Relaxed structures from a DFT study of Ru substituting for Ni at the Σ3 (111)[1-10] symmetric tilt grain boundary in CsCl-type NiAl

They can include metastable forms and reference structures, such as a clean host or a free molecule. Learned potentials proposed many of the starting structures, and made any amorphous part.

A periodic cell (Al64Ni63Ru), relaxed in r2SCAN with the first 20 atoms held:
128
Lattice="8.0999 0 0 4.05 7.0148 0 0 0 27.1272" pbc="T T T"
Al 1.012 0.585 0
Al 5.062 0.585 0
Al 3.037 4.092 0
Al 7.087 4.092 0
Ni 5.062 2.923 1.181
Ni 9.112 2.923 1.181
Ni 7.087 6.43 1.181
Ni 11.137 6.43 1.181
Al 3.037 1.754 1.759
Al 7.087 1.754 1.759
Al 5.062 5.261 1.759
Al 9.112 5.261 1.759
Al 3.037 1.754 25.368
Al 7.087 1.754 25.368
Al 5.062 5.261 25.368
Al 9.112 5.261 25.368
Ni 5.062 2.923 25.946
Ni 9.112 2.923 25.946
Ni 7.087 6.43 25.946
Ni 11.137 6.43 25.946
Ni 1.012 0.585 2.581
Ni 5.063 0.583 2.583
Ni 3.036 4.094 2.584
Ni 7.09 4.094 2.584
Al 5.065 2.925 3.522
Al 9.115 2.919 3.521
Al 7.085 6.435 3.521
Al 11.144 6.435 3.521
Ni 3.039 1.755 4.289
Ni 7.093 1.755 4.288
Ni 5.066 5.266 4.288
Ni 9.116 5.264 4.276
Al 1.016 0.587 5.126
Al 5.066 0.59 5.108
Al 3.043 4.093 5.108
Al 7.089 4.094 5.107
Ni 5.067 2.926 5.972
Ni 9.117 2.933 5.963
Ni 7.098 6.43 5.963
Ni 11.135 6.429 5.964
Al 3.036 1.753 6.776
Al 7.098 1.753 6.775
Al 5.067 5.271 6.775
Al 9.117 5.264 6.772
Ni 1.017 0.588 7.638
Ni 5.067 0.576 7.571
Ni 3.032 4.101 7.571
Ni 7.101 4.1 7.57
Al 5.067 2.926 8.41
Al 9.118 2.929 8.442
Al 7.095 6.433 8.442
Al 11.14 6.432 8.442
Ni 3.04 1.756 9.271
Ni 7.097 1.755 9.268
Ni 5.068 5.27 9.268
Ni 9.118 5.265 9.271
Al 5.069 0.566 10.037
Al 3.025 4.108 10.037
Al 7.115 4.108 10.036
Al 1.019 0.589 10.057
Ru 5.071 2.928 10.928
Ni 9.121 2.926 10.98
Ni 7.094 6.437 10.98
Ni 11.149 6.437 10.979
Al 3.034 1.752 11.826
Al 7.109 1.752 11.825
Al 5.071 5.281 11.825
Al 9.122 5.267 11.816
Ni 1.022 0.591 12.396
Ni 5.072 0.572 12.401
Ni 3.031 4.107 12.401
Ni 7.112 4.107 12.401
Al 5.071 2.928 13.57
Al 9.121 2.94 13.574
Al 7.106 6.43 13.574
Al 11.135 6.43 13.574
Ni 1.024 0.592 14.756
Ni 5.074 0.586 14.761
Ni 3.044 4.102 14.761
Ni 7.104 4.102 14.761
Al 3.047 1.76 15.325
Al 7.1 1.76 15.324
Al 5.073 5.27 15.325
Al 9.123 5.268 15.348
Ni 5.073 2.929 16.143
Ni 9.123 2.928 16.164
Ni 7.096 6.438 16.164
Ni 11.149 6.437 16.164
Al 1.02 0.59 17.097
Al 5.07 0.592 17.098
Al 3.047 4.096 17.098
Al 7.093 4.096 17.098
Ni 3.043 1.758 17.86
Ni 7.095 1.758 17.859
Ni 5.069 5.266 17.859
Ni 9.119 5.266 17.866
Al 5.068 2.927 18.683
Al 9.118 2.926 18.688
Al 7.092 6.435 18.688
Al 11.144 6.435 18.687
Ni 5.067 0.588 19.545
Ni 3.042 4.095 19.545
Ni 7.092 4.095 19.545
Ni 1.016 0.588 19.55
Al 3.043 1.757 20.351
Al 7.091 1.758 20.35
Al 5.067 5.263 20.35
Al 9.117 5.264 20.354
Ni 5.068 2.927 21.157
Ni 9.117 2.925 21.157
Ni 7.092 6.434 21.157
Ni 11.144 6.435 21.157
Al 1.017 0.588 22.019
Al 5.067 0.587 22.017
Al 3.042 4.095 22.017
Al 7.092 4.095 22.017
Ni 3.041 1.756 22.84
Ni 7.091 1.756 22.84
Ni 5.066 5.264 22.84
Ni 9.116 5.264 22.842
Al 5.065 2.925 23.605
Al 9.115 2.925 23.606
Al 7.09 6.432 23.606
Al 11.14 6.432 23.606
Ni 1.012 0.585 24.548
Ni 5.063 0.585 24.547
Ni 3.038 4.092 24.547
Ni 7.087 4.092 24.547

A periodic cell (Al64Ni63Ru), relaxed in r2SCAN with the first 20 atoms held:
128
Lattice="8.0999 0 0 4.05 7.0148 0 0 0 27.1272" pbc="T T T"
Al 1.012 0.585 0
Al 5.062 0.585 0
Al 3.037 4.092 0
Al 7.087 4.092 0
Ni 5.062 2.923 1.181
Ni 9.112 2.923 1.181
Ni 7.087 6.43 1.181
Ni 11.137 6.43 1.181
Al 3.037 1.754 1.759
Al 7.087 1.754 1.759
Al 5.062 5.261 1.759
Al 9.112 5.261 1.759
Al 3.037 1.754 25.368
Al 7.087 1.754 25.368
Al 5.062 5.261 25.368
Al 9.112 5.261 25.368
Ni 5.062 2.923 25.946
Ni 9.112 2.923 25.946
Ni 7.087 6.43 25.946
Ni 11.137 6.43 25.946
Ni 1.013 0.585 2.579
Ni 5.063 0.585 2.578
Ni 3.038 4.092 2.578
Ni 7.087 4.092 2.578
Al 5.065 2.925 3.517
Al 9.115 2.925 3.519
Al 7.09 6.432 3.519
Al 11.139 6.432 3.519
Ni 3.044 1.758 4.281
Ni 7.089 1.758 4.281
Ni 5.066 5.261 4.281
Ni 9.116 5.263 4.283
Al 1.017 0.587 5.104
Al 5.066 0.584 5.106
Al 3.039 4.096 5.106
Al 7.094 4.096 5.106
Ni 5.068 2.926 5.955
Ni 9.117 2.927 5.967
Ni 7.093 6.432 5.967
Ni 11.142 6.433 5.967
Al 3.042 1.757 6.764
Al 7.093 1.756 6.764
Al 5.067 5.265 6.764
Al 9.117 5.264 6.778
Ni 1.017 0.587 7.572
Ni 5.067 0.593 7.576
Ni 3.047 4.092 7.576
Ni 7.087 4.092 7.576
Al 5.068 2.926 8.432
Al 9.118 2.933 8.43
Al 7.099 6.431 8.43
Al 11.138 6.431 8.43
Ni 3.05 1.761 9.241
Ni 7.088 1.762 9.241
Ni 5.07 5.258 9.241
Ni 9.12 5.266 9.297
Al 1.02 0.589 10.006
Al 5.07 0.596 10.029
Al 3.051 4.093 10.029
Al 7.09 4.094 10.029
Ni 9.122 2.948 10.933
Ni 7.114 6.426 10.933
Ni 11.13 6.426 10.934
Ni 5.074 2.929 10.985
Al 3.072 1.774 11.777
Al 7.075 1.773 11.778
Al 5.073 5.241 11.778
Al 9.123 5.267 11.799
Ru 1.024 0.591 12.438
Ni 5.073 0.584 12.383
Ni 3.042 4.102 12.383
Ni 7.105 4.102 12.383
Al 5.072 2.928 13.573
Al 9.121 2.976 13.578
Al 7.137 6.412 13.578
Al 11.106 6.412 13.578
Ni 1.023 0.591 14.822
Ni 5.073 0.589 14.76
Ni 3.046 4.1 14.76
Ni 7.101 4.1 14.759
Al 3.051 1.762 15.329
Al 7.095 1.762 15.33
Al 5.073 5.264 15.33
Al 9.122 5.267 15.362
Ni 5.072 2.929 16.164
Ni 9.122 2.928 16.175
Ni 7.096 6.437 16.175
Ni 11.148 6.437 16.174
Al 1.02 0.589 17.137
Al 5.07 0.583 17.102
Al 3.04 4.099 17.102
Al 7.099 4.099 17.102
Ni 3.046 1.759 17.859
Ni 7.091 1.759 17.86
Ni 5.068 5.262 17.86
Ni 9.118 5.265 17.897
Al 5.068 2.926 18.689
Al 9.118 2.923 18.698
Al 7.09 6.435 18.698
Al 11.145 6.435 18.698
Ni 5.066 0.586 19.55
Ni 3.04 4.094 19.55
Ni 7.092 4.095 19.549
Ni 1.015 0.587 19.569
Al 3.043 1.757 20.356
Al 7.09 1.757 20.356
Al 5.066 5.262 20.356
Al 9.117 5.264 20.365
Ni 5.067 2.926 21.158
Ni 9.117 2.924 21.164
Ni 7.09 6.435 21.164
Ni 11.144 6.434 21.164
Al 1.016 0.587 22.027
Al 5.066 0.588 22.021
Al 3.042 4.094 22.021
Al 7.09 4.094 22.021
Ni 3.041 1.756 22.846
Ni 7.091 1.756 22.846
Ni 5.066 5.263 22.846
Ni 9.116 5.264 22.842
Al 5.064 2.924 23.607
Al 9.115 2.926 23.609
Al 7.091 6.432 23.609
Al 11.139 6.431 23.609
Ni 1.013 0.585 24.549
Ni 5.062 0.585 24.549
Ni 3.038 4.092 24.549
Ni 7.087 4.092 24.549

A slab (Al64Ni63Ru), relaxed in r2SCAN with the first 20 atoms held:
128
Lattice="8.0999 0 0 4.05 7.0148 0 0 0 38.69" pbc="T T F"
Al 3.035 1.76 18.097
Al 7.085 1.76 18.097
Al 5.06 5.267 18.097
Al 9.11 5.267 18.097
Ni 5.06 2.929 18.69
Ni 9.11 2.929 18.69
Ni 7.085 6.436 18.69
Ni 11.135 6.436 18.69
Al 1.01 0.59 19.867
Al 5.06 0.59 19.867
Al 3.035 4.098 19.867
Al 7.085 4.098 19.867
Ni 5.06 2.929 21.057
Ni 9.11 2.929 21.057
Ni 7.085 6.436 21.057
Ni 11.135 6.436 21.057
Al 3.035 1.76 21.625
Al 7.085 1.76 21.625
Al 5.06 5.267 21.625
Al 9.11 5.267 21.625
Al 9.1 2.918 6.467
Al 5.051 2.961 6.497
Al 7.04 6.405 6.498
Al 11.161 6.405 6.498
Ni 1 0.574 7.343
Ni 5.051 0.578 7.327
Ni 3.03 4.089 7.342
Ni 7.072 4.088 7.343
Al 3.043 1.74 8.002
Al 7.059 1.74 8.002
Al 5.051 5.257 8.022
Al 9.101 5.277 8.003
Ni 5.051 2.917 8.941
Ni 7.079 6.428 8.943
Ni 11.123 6.428 8.943
Ru 9.102 2.918 8.963
Al 1.002 0.554 9.78
Al 5.052 0.583 9.752
Al 3.05 4.103 9.78
Al 7.054 4.103 9.78
Ni 3.032 1.75 10.582
Ni 7.073 1.75 10.582
Ni 5.052 5.259 10.591
Ni 9.102 5.266 10.582
Al 5.053 2.924 11.42
Al 7.076 6.428 11.42
Al 11.13 6.428 11.42
Al 9.103 2.923 11.457
Ni 5.053 0.586 12.21
Ni 1.003 0.575 12.282
Ni 3.038 4.098 12.282
Ni 7.069 4.098 12.282
Al 3.035 1.75 13.08
Al 7.072 1.75 13.08
Al 5.054 5.261 13.086
Al 9.104 5.269 13.081
Ni 5.054 2.931 13.892
Ni 9.104 2.923 13.888
Ni 7.072 6.427 13.891
Ni 11.136 6.427 13.892
Al 5.056 0.586 14.732
Al 1.006 0.588 14.753
Al 3.028 4.092 14.753
Al 7.083 4.092 14.753
Ni 3.033 1.754 15.566
Ni 7.079 1.754 15.566
Ni 5.056 5.262 15.577
Ni 9.106 5.266 15.566
Al 5.057 2.921 16.342
Al 9.107 2.926 16.343
Al 7.087 6.435 16.343
Al 11.128 6.435 16.343
Ni 1.009 0.587 17.28
Ni 5.059 0.59 17.279
Ni 3.036 4.098 17.28
Ni 7.082 4.098 17.28
Ni 1.01 0.589 22.461
Ni 5.06 0.589 22.46
Ni 3.035 4.097 22.461
Ni 7.085 4.097 22.461
Al 5.061 2.925 23.397
Al 9.111 2.926 23.397
Al 7.086 6.433 23.397
Al 11.135 6.433 23.397
Ni 3.036 1.755 24.157
Ni 7.086 1.755 24.157
Ni 5.061 5.263 24.156
Ni 9.111 5.263 24.157
Al 1.011 0.586 24.991
Al 5.061 0.586 24.991
Al 3.036 4.093 24.991
Al 7.086 4.093 24.991
Ni 5.061 2.924 25.845
Ni 9.111 2.924 25.845
Ni 7.086 6.431 25.845
Ni 11.136 6.431 25.845
Al 3.036 1.753 26.653
Al 7.086 1.753 26.654
Al 5.061 5.261 26.653
Al 9.111 5.261 26.654
Ni 1.012 0.583 27.468
Ni 5.061 0.584 27.468
Ni 3.036 4.091 27.468
Ni 7.086 4.091 27.468
Al 5.062 2.923 28.331
Al 9.112 2.923 28.331
Al 7.087 6.43 28.331
Al 11.137 6.43 28.331
Ni 3.037 1.752 29.137
Ni 7.087 1.752 29.137
Ni 5.062 5.26 29.137
Ni 9.112 5.26 29.137
Al 1.012 0.584 29.917
Al 5.062 0.584 29.917
Al 3.037 4.091 29.917
Al 7.087 4.091 29.916
Ni 5.062 2.921 30.858
Ni 9.112 2.921 30.858
Ni 7.087 6.428 30.858
Ni 11.137 6.428 30.858
Al 3.037 1.752 31.673
Al 7.087 1.752 31.673
Al 5.062 5.259 31.674
Al 9.112 5.259 31.674
Ni 1.012 0.583 32.184
Ni 5.062 0.582 32.184
Ni 3.038 4.09 32.184
Ni 7.088 4.09 32.184

A slab (Al64Ni63Ru), relaxed in r2SCAN with the first 20 atoms held:
128
Lattice="8.0999 0 0 4.05 7.0148 0 0 0 38.69" pbc="T T F"
Al 3.035 1.76 18.097
Al 7.085 1.76 18.097
Al 5.06 5.267 18.097
Al 9.11 5.267 18.097
Ni 5.06 2.929 18.69
Ni 9.11 2.929 18.69
Ni 7.085 6.436 18.69
Ni 11.135 6.436 18.69
Al 1.01 0.59 19.867
Al 5.06 0.59 19.867
Al 3.035 4.098 19.867
Al 7.085 4.098 19.867
Ni 5.06 2.929 21.057
Ni 9.11 2.929 21.057
Ni 7.085 6.436 21.057
Ni 11.135 6.436 21.057
Al 3.035 1.76 21.625
Al 7.085 1.76 21.625
Al 5.06 5.267 21.625
Al 9.11 5.267 21.625
Al 5.059 2.921 6.5
Al 9.109 2.946 6.485
Al 7.107 6.414 6.484
Al 11.111 6.414 6.484
Ru 1.009 0.582 7.301
Ni 5.059 0.582 7.378
Ni 3.033 4.089 7.378
Ni 7.085 4.089 7.378
Al 3.053 1.763 8.035
Al 7.066 1.763 8.036
Al 5.059 5.238 8.036
Al 9.109 5.26 8.013
Ni 5.059 2.922 8.944
Ni 9.109 2.936 8.968
Ni 7.095 6.423 8.968
Ni 11.123 6.423 8.968
Al 1.009 0.586 9.782
Al 5.059 0.59 9.787
Al 3.038 4.09 9.787
Al 7.08 4.09 9.788
Ni 9.11 5.263 10.544
Ni 3.038 1.756 10.59
Ni 7.081 1.756 10.59
Ni 5.059 5.259 10.59
Al 5.059 2.924 11.427
Al 9.11 2.926 11.425
Al 7.086 6.43 11.425
Al 11.133 6.43 11.425
Ni 1.01 0.587 12.265
Ni 5.06 0.593 12.27
Ni 3.039 4.093 12.272
Ni 7.08 4.093 12.272
Al 3.033 1.755 13.083
Al 7.085 1.755 13.083
Al 5.059 5.264 13.083
Al 9.109 5.263 13.069
Ni 5.059 2.924 13.895
Ni 9.109 2.926 13.885
Ni 7.085 6.431 13.886
Ni 11.133 6.431 13.886
Al 1.009 0.587 14.747
Al 5.059 0.586 14.749
Al 3.033 4.095 14.749
Al 7.086 4.095 14.749
Ni 3.036 1.757 15.567
Ni 7.083 1.757 15.568
Ni 5.059 5.262 15.569
Ni 9.11 5.264 15.563
Al 5.06 2.926 16.344
Al 9.11 2.927 16.342
Al 7.085 6.434 16.342
Al 11.134 6.434 16.342
Ni 1.01 0.59 17.28
Ni 5.06 0.591 17.283
Ni 3.035 4.098 17.282
Ni 7.085 4.098 17.282
Ni 1.01 0.59 22.461
Ni 5.06 0.59 22.46
Ni 3.035 4.097 22.461
Ni 7.085 4.097 22.461
Al 5.06 2.926 23.397
Al 9.11 2.926 23.397
Al 7.085 6.434 23.397
Al 11.135 6.434 23.397
Ni 3.035 1.756 24.157
Ni 7.085 1.756 24.157
Ni 5.06 5.264 24.156
Ni 9.11 5.264 24.156
Al 1.01 0.587 24.991
Al 5.06 0.587 24.991
Al 3.035 4.094 24.991
Al 7.085 4.094 24.991
Ni 5.06 2.925 25.845
Ni 9.11 2.926 25.845
Ni 7.085 6.433 25.845
Ni 11.135 6.433 25.845
Al 3.035 1.755 26.654
Al 7.085 1.755 26.654
Al 5.06 5.262 26.654
Al 9.11 5.263 26.654
Ni 1.01 0.586 27.468
Ni 5.06 0.586 27.468
Ni 3.035 4.093 27.468
Ni 7.085 4.093 27.468
Al 5.06 2.925 28.331
Al 9.11 2.925 28.331
Al 7.085 6.432 28.331
Al 11.135 6.432 28.331
Ni 3.035 1.755 29.137
Ni 7.085 1.755 29.137
Ni 5.06 5.262 29.137
Ni 9.11 5.262 29.137
Al 1.01 0.586 29.917
Al 5.06 0.586 29.917
Al 3.035 4.093 29.917
Al 7.085 4.093 29.917
Ni 5.06 2.923 30.858
Ni 9.11 2.923 30.858
Ni 7.085 6.431 30.858
Ni 11.135 6.43 30.858
Al 3.035 1.754 31.674
Al 7.085 1.754 31.674
Al 5.061 5.261 31.674
Al 9.111 5.261 31.673
Ni 1.01 0.585 32.184
Ni 5.06 0.585 32.184
Ni 3.036 4.092 32.184
Ni 7.086 4.092 32.184

A slab (Al64Ni63Ru), relaxed in r2SCAN with the first 20 atoms held:
128
Lattice="8.0999 0 0 4.05 7.0148 0 0 0 38.69" pbc="T T F"
Al 3.035 1.76 18.097
Al 7.085 1.76 18.097
Al 5.06 5.267 18.097
Al 9.11 5.267 18.097
Ni 5.06 2.929 18.69
Ni 9.11 2.929 18.69
Ni 7.085 6.436 18.69
Ni 11.135 6.436 18.69
Al 1.01 0.59 19.867
Al 5.06 0.59 19.867
Al 3.035 4.098 19.867
Al 7.085 4.098 19.867
Ni 5.06 2.929 21.057
Ni 9.11 2.929 21.057
Ni 7.085 6.436 21.057
Ni 11.135 6.436 21.057
Al 3.035 1.76 21.625
Al 7.085 1.76 21.625
Al 5.06 5.267 21.625
Al 9.11 5.267 21.625
Al 5.062 2.925 6.521
Al 9.113 2.925 6.521
Al 7.088 6.433 6.521
Al 11.138 6.433 6.521
Ni 1.013 0.584 7.364
Ni 5.062 0.584 7.364
Ni 3.037 4.091 7.364
Ni 7.087 4.091 7.364
Al 3.037 1.753 8.039
Al 7.087 1.753 8.039
Al 5.062 5.261 8.039
Al 9.112 5.261 8.039
Ni 5.062 2.922 8.954
Ni 9.112 2.922 8.954
Ni 7.087 6.429 8.954
Ni 11.137 6.429 8.954
Al 1.012 0.585 9.78
Al 5.062 0.585 9.78
Al 3.037 4.093 9.78
Al 7.087 4.093 9.78
Ni 3.037 1.755 10.59
Ni 7.087 1.755 10.59
Ni 5.062 5.263 10.59
Ni 9.112 5.263 10.59
Al 5.062 2.924 11.421
Al 9.112 2.924 11.421
Al 7.087 6.432 11.421
Al 11.137 6.432 11.421
Ni 1.012 0.589 12.269
Ni 5.062 0.589 12.269
Ni 3.037 4.096 12.269
Ni 7.087 4.096 12.269
Al 3.036 1.757 13.082
Al 7.086 1.757 13.082
Al 5.061 5.264 13.082
Al 9.111 5.264 13.082
Ni 5.061 2.925 13.885
Ni 9.111 2.925 13.886
Ni 7.086 6.432 13.886
Ni 11.136 6.432 13.886
Al 1.011 0.588 14.749
Al 5.061 0.588 14.749
Al 3.036 4.096 14.749
Al 7.086 4.096 14.749
Ni 3.036 1.757 15.568
Ni 7.085 1.757 15.568
Ni 5.061 5.265 15.567
Ni 9.111 5.265 15.568
Al 5.06 2.927 16.341
Al 9.11 2.927 16.341
Al 7.085 6.434 16.341
Al 11.136 6.435 16.341
Ni 1.01 0.591 17.282
Ni 5.06 0.59 17.282
Ni 3.035 4.098 17.282
Ni 7.085 4.098 17.282
Ni 1.01 0.59 22.462
Ni 5.06 0.588 22.464
Ni 3.033 4.098 22.464
Ni 7.087 4.098 22.464
Al 5.06 2.928 23.4
Al 9.11 2.923 23.396
Al 7.081 6.437 23.396
Al 11.139 6.437 23.396
Ni 9.11 5.266 24.141
Ni 3.033 1.758 24.159
Ni 7.086 1.758 24.159
Ni 5.06 5.267 24.16
Al 1.01 0.59 25.005
Al 5.06 0.592 24.988
Al 3.037 4.096 24.988
Al 7.082 4.096 24.988
Ni 9.11 2.934 25.838
Ni 7.089 6.434 25.838
Ni 11.13 6.434 25.837
Ni 5.06 2.929 25.856
Al 9.11 5.267 26.638
Al 3.031 1.758 26.654
Al 7.089 1.757 26.654
Al 5.06 5.272 26.655
Ni 1.01 0.591 27.514
Ni 5.06 0.579 27.458
Ni 3.024 4.104 27.459
Ni 7.095 4.104 27.459
Al 5.06 2.93 28.318
Al 9.11 2.929 28.328
Al 7.084 6.437 28.328
Al 11.135 6.437 28.327
Ni 3.026 1.754 29.142
Ni 7.093 1.754 29.141
Ni 5.06 5.277 29.142
Ni 9.11 5.266 29.117
Al 1.01 0.591 29.94
Al 5.06 0.573 29.92
Al 3.019 4.106 29.92
Al 7.1 4.106 29.92
Ru 5.06 2.929 30.834
Ni 9.11 2.92 30.858
Ni 7.076 6.441 30.858
Ni 11.143 6.441 30.857
Al 9.109 5.268 31.634
Al 3.03 1.758 31.72
Al 7.089 1.758 31.72
Al 5.06 5.272 31.72
Ni 5.06 0.537 32.209
Ni 1.01 0.59 32.202
Ni 2.987 4.126 32.21
Ni 7.132 4.126 32.21
